Relaxed structures from a DFT study of these cases:
- an O vacancy with added 2 H near the interface of amorphous HfO2 on amorphous InGaZn4O7
- an O vacancy near the interface of amorphous HfO2 on amorphous InGaZn4O7

They can include metastable forms and reference structures, such as a clean host or a free molecule. Learned potentials proposed many of the starting structures, and made any amorphous part.

A periodic cell (Ga11H2Hf40In11O156Zn44, charge +1, net moment 1 μB), relaxed in r2SCAN:
264
Lattice="11 0 0 0 11 0 0 0 26.5684" pbc="T T T"
O 4.369 8.592 0.132
O 10.934 7.119 0.569
O 2.917 6.467 0.658
In 1.538 2.519 0.792
O 6.749 8.957 0.942
O 9.708 9.502 0.905
Zn 0.141 10.804 1.043
Zn 7.335 7.105 1.139
O 6.169 5.542 1.319
Zn 5.902 1.786 1.433
O 1.293 4.461 1.435
Zn 2.844 8.36 1.464
O 1.849 9.964 1.45
O 5.179 10.971 1.535
In 7.974 10.504 1.603
O 10.886 1.594 1.989
Zn 4.423 6.025 1.965
Zn 3.323 0.046 2.128
Zn 10.165 7.946 2.198
O 7.819 1.45 2.287
O 2.657 1.863 2.431
O 5.434 3.228 2.596
Zn 5.528 9.14 2.556
Ga 9.321 2.37 2.743
O 8.919 4.136 2.664
Zn 6.946 4.368 2.693
O 8.425 7.263 2.796
O 4.22 7.797 2.873
Zn 1.478 5.168 3.183
O 3.457 5.406 3.585
O 0.132 6.508 3.648
O 7.047 9.965 3.597
Zn 1.001 1.839 3.674
In 3.751 3.211 3.726
O 10.267 9.177 3.924
O 3.997 10.585 3.991
In 9.063 5.716 4.119
Zn 5.785 0.243 4.401
O 1.728 3.516 4.41
O 9.972 1.887 4.489
Zn 8.218 8.707 4.473
O 7.112 4.893 4.616
Ga 3.602 7.025 4.614
O 2.196 8.37 4.557
Zn 10.156 10.955 4.704
Ga 0.419 7.957 4.769
O 5.038 2.071 5.039
O 1.288 0.316 5.071
Ga 2.748 10.041 5.155
Zn 6.386 3.371 5.458
O 8.299 7.21 5.681
O 5.054 7.389 5.697
Zn 1.066 4.692 5.876
O 10.069 4.971 5.863
Zn 9.582 3.072 6.081
Zn 6.546 6.167 6.072
O 8.907 10.41 6.092
O 2.402 6.104 6.18
O 6.005 10.848 6.403
Ga 1.211 1.368 6.621
O 0.126 7.958 6.585
O 7.785 2.432 6.723
Zn 4.702 1.333 6.784
Zn 5.333 8.967 6.795
Ga 7.695 0.513 6.921
O 0.484 3.01 6.912
O 5.39 4.518 6.867
O 3.281 9.503 6.88
In 9.498 6.587 7.325
O 2.877 1.147 7.39
Zn 3.747 5.343 7.402
Zn 10.209 9.592 7.351
Zn 2.026 7.713 7.522
O 0.133 0.317 7.699
O 7.667 5.55 7.977
In 6.629 3.685 8.405
O 6.302 8.362 8.394
O 5.252 2.06 8.529
Ga 2.69 10.488 8.468
O 7.723 0.295 8.738
Zn 0.671 3.925 8.689
O 10.748 5.628 8.74
O 3.526 6.923 8.701
O 9.412 8.432 8.747
O 2.634 4.18 8.854
O 1.499 9.118 8.881
Zn 3.341 2.401 9.198
Ga 0.266 0.985 9.421
Zn 5.793 0.545 9.585
In 6.767 6.527 9.584
Zn 4.587 8.349 9.618
O 4.222 10.287 9.609
O 2.069 0.838 9.817
O 10.688 2.655 9.801
In 7.738 9.394 9.815
O 5.385 4.964 10.055
In 3.321 5.605 10.349
In 10.941 8.992 10.29
Zn 8.327 1.395 10.424
O 7.408 3.158 10.402
O 10.134 10.965 10.398
Ga 10.325 5.959 10.471
O 8.474 6.162 10.862
O 6.271 8.107 10.906
O 6.953 0.074 11.092
O 4.061 2.155 11.078
O 0.526 7.183 11.13
Zn 5.607 3.383 11.332
In 3.353 0.07 11.508
O 3.777 7.407 11.521
O 9.019 8.95 11.509
Zn 8.433 4.326 11.633
O 10.461 4.603 11.743
Zn 10.755 2.668 11.761
O 2.406 4.74 12.038
O 1.633 9.918 11.988
Zn 2.068 8.044 12.164
O 9.091 1.646 12.343
Zn 2.701 2.766 12.348
Zn 9.532 10.688 12.284
Zn 8.349 7.441 12.49
Ga 5.226 8.077 12.518
O 4.826 9.916 12.59
Zn 6.515 10.886 12.948
O 1.028 1.927 12.966
Zn 0.617 5.492 13.069
O 5.218 3.924 13.178
O 6.579 7.076 13.382
O 3.629 0.986 13.549
O 8.155 4.179 13.558
Zn 3.549 5.056 13.608
Zn 1.151 10.893 13.727
O 1.579 7.083 13.776
O 6.571 1.64 13.898
Ga 8.288 2.341 13.911
O 9.576 6.725 13.878
O 10.322 9.96 13.897
Zn 6.418 5.17 13.985
H 4.132 6.323 14.278
Zn 10.902 8.091 14.344
O 7.292 9.63 14.266
O 2.932 3.33 14.358
Zn 4.089 10.313 14.518
O 10.9 4.3 14.644
O 4.603 8.355 14.574
Hf 4.795 2.279 14.711
O 2.275 9.646 14.928
Hf 1.133 2.733 15
O 9.383 1.538 15.19
Hf 9.232 5.289 15.281
Hf 6.668 7.978 15.422
Hf 8.903 10.311 15.401
Hf 2.806 7.6 15.471
O 1.078 0.854 15.565
O 7.102 5.951 15.713
H 2.317 5.699 15.835
O 4.834 0.661 16.009
O 8.156 3.717 16.138
O 4.976 3.797 16.09
O 0.773 7.849 16.138
O 8.566 8.347 16.091
O 7.638 0.369 16.599
O 4.472 6.59 16.659
O 10.382 9.93 16.668
O 1.844 3.33 16.812
Hf 1.412 10.252 16.873
O 5.922 8.943 17.04
O 9.765 5.991 17.066
Hf 8.79 2.055 17.181
O 2.95 8.806 17.191
Hf 3.312 4.762 17.316
Hf 6.604 4.526 17.363
Hf 10.262 7.931 17.518
Hf 5.875 0.011 17.668
O 10.218 3.478 18.029
O 1.954 0.705 18.102
Hf 4.403 7.905 18.204
O 10.14 0.976 18.294
O 7.221 2.762 18.253
Hf 0.897 2.297 18.516
O 4.898 4.357 18.554
O 7.615 5.714 18.641
O 2.916 6.299 18.622
O 0.57 9.216 18.641
O 8.845 8.61 18.926
O 4.688 9.888 18.942
O 7.412 0.198 19.072
O 5.098 1.498 19.203
O 2.297 3.839 19.199
Hf 9.522 5.103 19.152
O 0.137 6.637 19.199
Hf 9.291 10.586 19.589
O 5.605 7.393 19.831
Hf 4.171 3.249 20.124
Hf 1.719 5.635 20.23
Hf 7.161 1.962 20.32
O 8.601 3.589 20.329
Hf 7.639 7.717 20.308
O 0.568 2.011 20.499
Hf 1.096 8.872 20.493
Hf 4.351 10.992 20.557
O 2.392 10.378 20.657
O 8.929 1.109 20.849
O 10.847 4.648 20.78
O 8.872 6.355 20.931
O 2.598 7.531 20.914
O 10.806 10.354 21.04
O 5.887 3.42 21.108
O 3.326 1.709 21.158
O 3.469 4.882 21.303
O 8.291 9.503 21.275
O 6.119 0.544 21.478
Hf 9.938 2.747 21.579
Hf 4.675 7.343 21.71
O 4.72 9.424 21.845
Hf 1.557 0.825 21.887
O 10.92 7.887 22.021
O 6.691 7.957 22.184
O 1.327 5.785 22.406
Hf 10.114 5.901 22.516
O 7.839 2.54 22.673
O 5.725 5.859 22.653
Hf 6.585 10.013 22.714
O 1.595 3.009 22.853
Hf 9.924 9.848 22.901
O 10.787 1.102 22.993
Hf 6.489 4.046 22.996
O 1.406 9.668 22.994
O 10.229 3.92 23.237
Hf 2.803 4.452 23.219
O 3.612 7.364 23.42
Hf 1.563 7.622 23.412
O 8.235 5.472 23.484
O 8.276 10.869 23.549
O 4.574 3.416 23.611
O 2.509 0.822 23.729
O 8.854 8.233 23.774
Hf 7.083 7.077 24.133
O 5.705 0.584 24.252
Hf 0.394 2.458 24.528
O 10.948 6.731 24.49
O 6.08 8.904 24.515
Hf 7.718 1.466 24.659
O 2.427 5.67 24.827
O 10.704 9.746 24.835
Hf 4.067 1.805 24.86
Zn 9.059 4.149 24.945
O 7.119 3.538 24.987
Hf 1.809 10.39 24.997
O 9.476 2.085 25.19
O 5.583 6.097 25.269
O 2.099 8.386 25.253
O 2.342 2.949 25.412
Hf 3.886 7.133 25.486
O 10.921 4.13 25.74
Hf 9.841 8.104 25.668
O 3.631 0.007 25.832
O 8.169 7.018 25.93
O 0.833 0.91 26.028
Hf 5.539 10.156 26.102
O 7.267 0.365 26.322
Zn 5.864 4.377 26.297
O 5.024 2.6 26.414
Hf 1.059 5.659 26.392

A periodic cell (Ga11H2Hf40In11O156Zn44, charge +2), relaxed in r2SCAN:
264
Lattice="11 0 0 0 11 0 0 0 26.5684" pbc="T T T"
O 4.357 8.587 0.124
O 10.914 7.114 0.561
O 2.9 6.463 0.66
In 1.539 2.517 0.789
O 6.739 8.959 0.934
O 9.701 9.5 0.901
Zn 7.326 7.109 1.137
Zn 0.128 10.807 1.062
O 6.165 5.545 1.306
Zn 5.897 1.78 1.415
O 1.286 4.453 1.437
O 1.845 9.966 1.423
Zn 2.83 8.358 1.458
O 5.167 10.968 1.533
In 7.969 10.504 1.595
O 10.892 1.59 1.987
Zn 4.422 6.025 1.952
Zn 3.314 0.039 2.138
Zn 10.171 7.948 2.193
O 7.815 1.444 2.292
O 2.657 1.859 2.427
O 5.446 3.228 2.575
O 8.941 4.135 2.621
Zn 5.521 9.144 2.553
Ga 9.325 2.366 2.728
Zn 6.965 4.362 2.661
O 8.431 7.255 2.784
O 4.212 7.801 2.852
Zn 1.49 5.169 3.179
O 3.467 5.406 3.574
O 0.145 6.52 3.631
O 7.055 9.954 3.588
Zn 1.003 1.841 3.681
In 3.764 3.209 3.704
O 10.264 9.182 3.921
O 4.015 10.58 3.999
In 9.096 5.697 4.092
Zn 5.813 0.271 4.361
O 1.748 3.516 4.401
Zn 8.221 8.665 4.419
O 9.98 1.889 4.473
O 2.201 8.38 4.544
O 7.152 4.876 4.578
Ga 3.604 7.037 4.583
Zn 10.147 10.959 4.702
Ga 0.425 7.967 4.759
O 5.051 2.074 5.022
O 1.303 0.315 5.079
Ga 2.76 10.04 5.162
Zn 6.412 3.365 5.431
O 5.078 7.393 5.644
O 8.33 7.198 5.661
O 10.107 4.966 5.846
Zn 1.092 4.674 5.868
Zn 6.581 6.168 6.007
Zn 9.601 3.068 6.068
O 8.95 10.454 6.137
O 2.416 6.115 6.153
O 6.048 10.855 6.366
Ga 1.237 1.344 6.636
O 0.147 7.961 6.579
O 7.811 2.441 6.715
Zn 5.416 8.995 6.652
Zn 4.71 1.3 6.753
O 5.469 4.56 6.822
O 0.486 2.977 6.897
O 3.296 9.488 6.888
Ga 7.711 0.534 6.951
Zn 3.781 5.301 7.282
In 9.551 6.572 7.305
O 2.901 1.125 7.424
Zn 10.219 9.585 7.359
Zn 2.04 7.699 7.501
O 0.248 0.246 7.755
O 7.771 5.501 7.96
O 6.419 8.357 8.256
O 5.313 2.054 8.446
In 6.675 3.67 8.371
Ga 2.675 10.46 8.485
Zn 0.745 3.904 8.659
O 2.716 4.122 8.66
O 10.849 5.633 8.731
O 3.588 6.914 8.668
O 7.752 0.321 8.771
O 9.438 8.419 8.756
O 1.554 9.037 8.939
Zn 3.391 2.366 9.164
Zn 4.681 8.384 9.302
Ga 0.304 0.972 9.457
In 6.828 6.513 9.494
O 4.234 10.25 9.619
Zn 5.705 0.68 9.732
O 10.758 2.658 9.791
In 7.722 9.412 9.753
O 2.101 0.795 9.886
O 5.472 4.935 9.968
In 3.411 5.502 10.199
In 10.952 8.976 10.31
Zn 8.29 1.388 10.425
O 7.412 3.145 10.405
O 10.176 10.95 10.434
Ga 10.367 5.901 10.45
O 6.121 8.08 10.743
O 8.496 6.138 10.813
O 4.254 2.009 10.967
O 6.906 0.03 11.13
O 0.436 7.174 11.243
Zn 5.604 3.42 11.341
O 8.952 8.954 11.478
In 3.369 10.933 11.528
Zn 8.428 4.3 11.616
Zn 10.799 2.657 11.746
O 2.438 4.446 11.666
O 10.431 4.572 11.755
O 3.791 6.945 11.876
O 1.661 9.746 12.011
Zn 2.067 7.861 12.159
Zn 9.394 10.698 12.247
O 9.074 1.674 12.325
Zn 2.76 2.632 12.269
Zn 8.406 7.385 12.395
Ga 5.242 7.975 12.389
O 4.739 9.726 12.811
O 1.028 1.863 12.962
Zn 6.383 10.924 12.97
O 5.125 4.136 13.152
Zn 3.338 5.223 13.241
Zn 0.286 5.562 13.202
O 6.662 7.185 13.309
O 3.677 1.081 13.418
O 8.131 4.212 13.561
O 1.864 6.604 13.733
Zn 1.073 10.895 13.657
O 6.504 1.746 13.829
O 9.617 6.638 13.81
Ga 8.249 2.374 13.868
Zn 6.443 5.261 13.922
O 10.226 10.068 13.88
O 2.886 3.449 14.296
O 7.25 9.779 14.326
Zn 10.375 8.236 14.526
Hf 4.746 2.436 14.65
Zn 4.019 10.512 14.614
O 10.803 4.249 14.726
O 4.578 7.663 14.895
O 2.282 9.683 14.85
Hf 1.141 2.76 14.965
O 9.299 1.603 15.211
Hf 2.569 7.712 15.318
Hf 6.683 8.076 15.34
Hf 9.164 5.296 15.376
Hf 8.871 10.483 15.443
O 1.081 0.865 15.535
O 7.137 6.034 15.636
O 8.667 8.36 15.942
O 4.773 0.762 15.986
H 2.767 5.825 15.961
O 0.604 7.795 15.969
O 4.942 3.816 16.113
H 4.907 6.486 16.137
O 8.07 3.796 16.209
O 7.57 0.454 16.643
O 10.372 9.979 16.656
O 1.799 3.319 16.819
Hf 1.394 10.308 16.876
O 5.879 8.987 16.984
O 9.716 6.019 17.144
O 5.015 6.266 17.093
O 2.879 8.723 17.14
Hf 8.722 2.144 17.244
Hf 6.522 4.628 17.427
Hf 3.286 4.659 17.422
Hf 10.261 7.955 17.552
Hf 5.805 0.101 17.683
O 1.921 0.726 18.102
O 10.175 3.518 18.057
Hf 4.399 7.97 18.207
O 10.079 1.005 18.295
O 7.172 2.811 18.324
Hf 0.831 2.308 18.528
O 4.855 4.215 18.627
O 2.933 6.291 18.607
O 0.597 9.219 18.584
O 7.572 5.78 18.719
O 8.804 8.626 18.88
O 4.622 9.898 18.908
O 7.346 0.211 19.093
O 5.034 1.472 19.218
O 2.252 3.828 19.228
Hf 9.486 5.133 19.215
O 0.142 6.716 19.241
Hf 9.221 10.609 19.602
O 5.553 7.442 19.826
Hf 4.115 3.222 20.216
Hf 1.707 5.646 20.253
Hf 7.604 7.708 20.291
Hf 7.127 1.978 20.366
O 8.583 3.617 20.369
O 0.545 1.991 20.501
Hf 1.05 8.837 20.464
O 2.35 10.347 20.638
Hf 4.31 10.968 20.574
O 10.846 4.659 20.777
O 8.903 1.127 20.855
O 2.572 7.53 20.915
O 8.867 6.385 20.953
O 10.77 10.33 21.014
O 5.848 3.411 21.149
O 3.298 1.654 21.218
O 8.254 9.503 21.248
O 3.43 4.88 21.333
O 6.08 0.537 21.485
Hf 9.937 2.756 21.594
Hf 4.646 7.329 21.719
O 4.689 9.412 21.848
Hf 1.515 0.778 21.9
O 10.905 7.894 22.029
O 6.667 7.95 22.171
O 1.302 5.789 22.421
O 5.705 5.854 22.639
Hf 10.084 5.919 22.563
O 7.797 2.531 22.675
Hf 6.559 10.005 22.712
O 1.534 3.006 22.836
Hf 9.906 9.833 22.898
O 10.742 1.092 22.981
Hf 6.464 4.048 23.029
O 1.382 9.684 22.999
O 10.194 3.929 23.244
Hf 2.748 4.433 23.257
O 3.593 7.375 23.425
Hf 1.546 7.631 23.416
O 8.201 5.463 23.5
O 8.252 10.849 23.542
O 4.537 3.417 23.613
O 2.442 0.837 23.755
O 8.845 8.208 23.753
Hf 7.059 7.077 24.131
O 5.684 0.581 24.249
Hf 0.374 2.438 24.53
O 10.923 6.729 24.488
O 6.066 8.904 24.508
Hf 7.699 1.454 24.651
O 2.397 5.681 24.834
O 10.676 9.743 24.83
Hf 4.046 1.797 24.855
O 7.098 3.522 25.004
Zn 9.039 4.132 24.968
Hf 1.785 10.387 25.024
O 9.457 2.074 25.186
O 5.559 6.082 25.253
O 2.073 8.381 25.259
O 2.321 2.971 25.387
Hf 3.867 7.126 25.489
O 10.904 4.119 25.739
Hf 9.821 8.103 25.671
O 3.615 0.001 25.826
O 8.146 7.026 25.923
O 0.816 0.915 26.038
Hf 5.523 10.152 26.102
O 7.245 0.372 26.323
Zn 5.837 4.369 26.305
O 4.983 2.597 26.412
Hf 1.039 5.649 26.401

A periodic cell (Ga11H2Hf40In11O156Zn44, charge +2), relaxed in r2SCAN:
264
Lattice="11 0 0 0 11 0 0 0 26.5684" pbc="T T T"
O 4.368 8.601 0.133
O 10.928 7.122 0.57
O 2.915 6.473 0.663
In 1.517 2.521 0.804
O 9.698 9.501 0.911
O 6.727 8.948 0.969
Zn 0.134 10.803 1.045
Zn 7.331 7.102 1.149
O 6.169 5.535 1.327
Zn 5.926 1.784 1.43
O 1.286 4.466 1.441
O 1.852 9.969 1.44
Zn 2.844 8.362 1.472
O 5.19 10.971 1.533
In 7.971 10.498 1.619
O 10.877 1.591 1.996
Zn 4.416 6.026 1.968
Zn 3.325 0.052 2.115
Zn 10.156 7.942 2.204
O 7.81 1.452 2.287
O 2.657 1.862 2.431
O 5.431 3.228 2.585
Zn 5.513 9.145 2.59
O 8.906 4.137 2.672
Zn 6.941 4.367 2.709
Ga 9.314 2.369 2.754
O 8.412 7.261 2.796
O 4.216 7.792 2.877
Zn 1.471 5.17 3.189
O 3.459 5.398 3.585
O 0.123 6.512 3.646
O 7.046 9.967 3.604
Zn 0.997 1.838 3.679
In 3.742 3.212 3.73
O 10.259 9.175 3.927
O 4.005 10.569 3.973
In 9.06 5.723 4.125
Zn 5.785 0.248 4.409
O 1.72 3.517 4.407
O 9.966 1.884 4.495
O 2.195 8.368 4.549
Zn 8.222 8.739 4.524
O 7.102 4.887 4.618
Ga 3.594 7.015 4.628
Zn 10.163 10.954 4.715
Ga 0.418 7.959 4.769
O 5.035 2.074 5.031
O 1.291 0.316 5.067
Ga 2.751 10.039 5.147
Zn 6.393 3.36 5.481
O 8.283 7.203 5.682
O 5.058 7.388 5.693
Zn 1.062 4.694 5.879
O 10.063 4.974 5.864
Zn 9.584 3.072 6.092
Zn 6.538 6.16 6.087
O 8.895 10.386 6.083
O 2.405 6.106 6.172
O 6.002 10.851 6.4
Ga 1.21 1.371 6.618
O 0.12 7.953 6.583
O 7.785 2.427 6.72
Zn 4.7 1.333 6.784
Zn 5.324 8.965 6.802
Ga 7.695 0.506 6.921
O 0.486 3.016 6.91
O 5.389 4.525 6.865
O 3.283 9.504 6.872
In 9.495 6.588 7.333
O 2.876 1.147 7.381
Zn 3.739 5.341 7.41
Zn 10.216 9.592 7.359
Zn 2.019 7.714 7.525
O 0.108 0.334 7.686
O 7.657 5.555 7.973
In 6.621 3.692 8.419
O 6.298 8.361 8.395
O 5.248 2.064 8.524
Ga 2.692 10.491 8.462
O 7.721 0.295 8.735
Zn 0.671 3.926 8.692
O 10.746 5.628 8.74
O 3.517 6.928 8.702
O 9.408 8.431 8.746
O 2.635 4.184 8.849
O 1.482 9.133 8.862
Zn 3.337 2.403 9.199
Ga 0.262 0.987 9.415
Zn 5.792 0.549 9.584
In 6.768 6.531 9.59
Zn 4.587 8.35 9.624
O 4.221 10.288 9.602
O 2.066 0.84 9.807
O 10.689 2.657 9.802
In 7.737 9.397 9.817
O 5.383 4.965 10.05
In 10.94 8.994 10.293
Zn 8.329 1.399 10.422
O 7.408 3.162 10.406
In 3.316 5.607 10.35
O 10.13 10.967 10.392
Ga 10.328 5.96 10.473
O 8.475 6.163 10.862
O 6.271 8.111 10.909
O 6.953 0.08 11.09
O 4.061 2.156 11.075
O 0.534 7.185 11.123
Zn 5.607 3.383 11.335
In 3.351 0.07 11.502
O 3.777 7.407 11.523
O 9.021 8.951 11.511
Zn 8.435 4.33 11.639
O 10.463 4.607 11.747
Zn 10.761 2.672 11.761
O 2.407 4.732 12.037
O 1.629 9.923 11.986
Zn 2.068 8.05 12.162
O 9.095 1.651 12.34
Zn 9.531 10.692 12.281
Zn 2.71 2.759 12.36
Zn 8.345 7.444 12.49
Ga 5.223 8.084 12.524
O 4.82 9.922 12.581
Zn 6.507 10.891 12.944
O 1.03 1.932 12.975
Zn 0.62 5.495 13.07
O 5.22 3.925 13.179
O 6.576 7.078 13.383
O 3.63 0.998 13.548
O 8.155 4.185 13.565
Zn 3.553 5.06 13.596
Zn 1.149 10.905 13.729
O 1.578 7.091 13.774
O 6.571 1.643 13.899
Ga 8.287 2.344 13.904
O 9.573 6.733 13.879
O 10.321 9.972 13.898
Zn 6.417 5.174 13.989
H 4.124 6.311 14.295
Zn 10.9 8.1 14.335
O 7.29 9.635 14.262
O 2.936 3.34 14.368
Zn 4.087 10.322 14.52
O 10.902 4.31 14.649
O 4.608 8.37 14.581
Hf 4.798 2.286 14.715
O 2.263 9.657 14.929
Hf 1.136 2.745 15.004
O 9.378 1.546 15.191
Hf 9.232 5.297 15.281
Hf 6.662 7.985 15.417
Hf 8.896 10.318 15.395
Hf 2.808 7.613 15.462
O 1.076 0.868 15.575
O 7.1 5.959 15.719
H 2.297 5.723 15.855
O 4.83 0.668 16.012
O 8.158 3.731 16.15
O 4.984 3.806 16.099
O 0.765 7.859 16.134
O 8.565 8.356 16.093
O 7.634 0.376 16.599
O 4.466 6.593 16.66
O 10.379 9.941 16.668
O 1.843 3.345 16.821
Hf 1.411 10.26 16.874
O 5.921 8.946 17.043
O 9.764 5.992 17.074
Hf 8.789 2.06 17.176
O 2.944 8.811 17.189
Hf 3.317 4.772 17.315
Hf 6.606 4.54 17.367
Hf 10.253 7.938 17.512
Hf 5.872 0.007 17.662
O 10.215 3.477 18.044
O 1.956 0.71 18.107
Hf 4.399 7.911 18.202
O 10.139 0.975 18.296
O 7.221 2.771 18.256
Hf 0.902 2.303 18.518
O 4.9 4.365 18.561
O 2.917 6.304 18.629
O 0.561 9.223 18.637
O 7.615 5.736 18.661
O 8.842 8.609 18.93
O 4.683 9.891 18.944
O 7.408 0.197 19.07
O 5.098 1.504 19.209
O 2.299 3.84 19.212
Hf 9.524 5.106 19.158
O 0.138 6.645 19.211
Hf 9.284 10.583 19.589
O 5.596 7.389 19.831
Hf 4.169 3.251 20.123
Hf 1.719 5.641 20.23
Hf 7.155 1.962 20.301
O 8.591 3.594 20.341
Hf 7.634 7.698 20.295
O 0.567 2.013 20.505
Hf 1.09 8.872 20.485
Hf 4.349 10.993 20.558
O 2.388 10.378 20.66
O 8.921 1.113 20.848
O 10.847 4.648 20.785
O 2.592 7.538 20.924
O 8.869 6.351 20.951
O 10.802 10.355 21.041
O 5.886 3.411 21.118
O 3.324 1.71 21.163
O 3.483 4.903 21.304
O 8.286 9.5 21.277
O 6.121 0.544 21.478
Hf 9.934 2.748 21.578
Hf 4.672 7.338 21.706
O 4.719 9.419 21.845
Hf 1.556 0.825 21.886
O 10.919 7.895 22.026
O 6.69 7.948 22.178
O 1.325 5.791 22.408
Hf 10.121 5.903 22.523
O 7.853 2.538 22.703
O 5.739 5.857 22.665
Hf 6.593 10.003 22.695
O 1.613 3.023 22.871
Hf 9.927 9.838 22.898
O 10.79 1.109 22.999
Hf 6.484 4.037 22.993
O 1.402 9.679 23.001
O 10.239 3.918 23.238
Hf 2.814 4.476 23.215
O 3.612 7.341 23.42
Hf 1.566 7.631 23.408
O 8.24 5.455 23.517
O 4.576 3.422 23.624
O 8.278 10.856 23.555
O 2.508 0.828 23.737
O 8.857 8.214 23.77
Hf 7.079 7.077 24.129
O 5.705 0.593 24.265
Hf 0.408 2.462 24.53
O 10.955 6.735 24.494
O 6.079 8.905 24.51
Hf 7.717 1.447 24.66
O 2.431 5.663 24.84
O 10.701 9.741 24.838
Hf 4.058 1.811 24.86
Zn 9.059 4.127 24.933
O 7.11 3.526 24.999
Hf 1.803 10.393 25.003
O 9.471 2.103 25.196
O 2.109 8.392 25.248
O 5.584 6.1 25.282
O 2.349 2.938 25.441
Hf 3.882 7.133 25.49
O 10.925 4.127 25.741
Hf 9.84 8.103 25.669
O 3.631 0.018 25.841
O 8.148 7.045 25.943
O 0.82 0.909 26.03
Hf 5.534 10.16 26.087
O 7.272 0.346 26.328
Zn 5.87 4.387 26.295
O 5.053 2.604 26.422
Hf 1.056 5.66 26.396
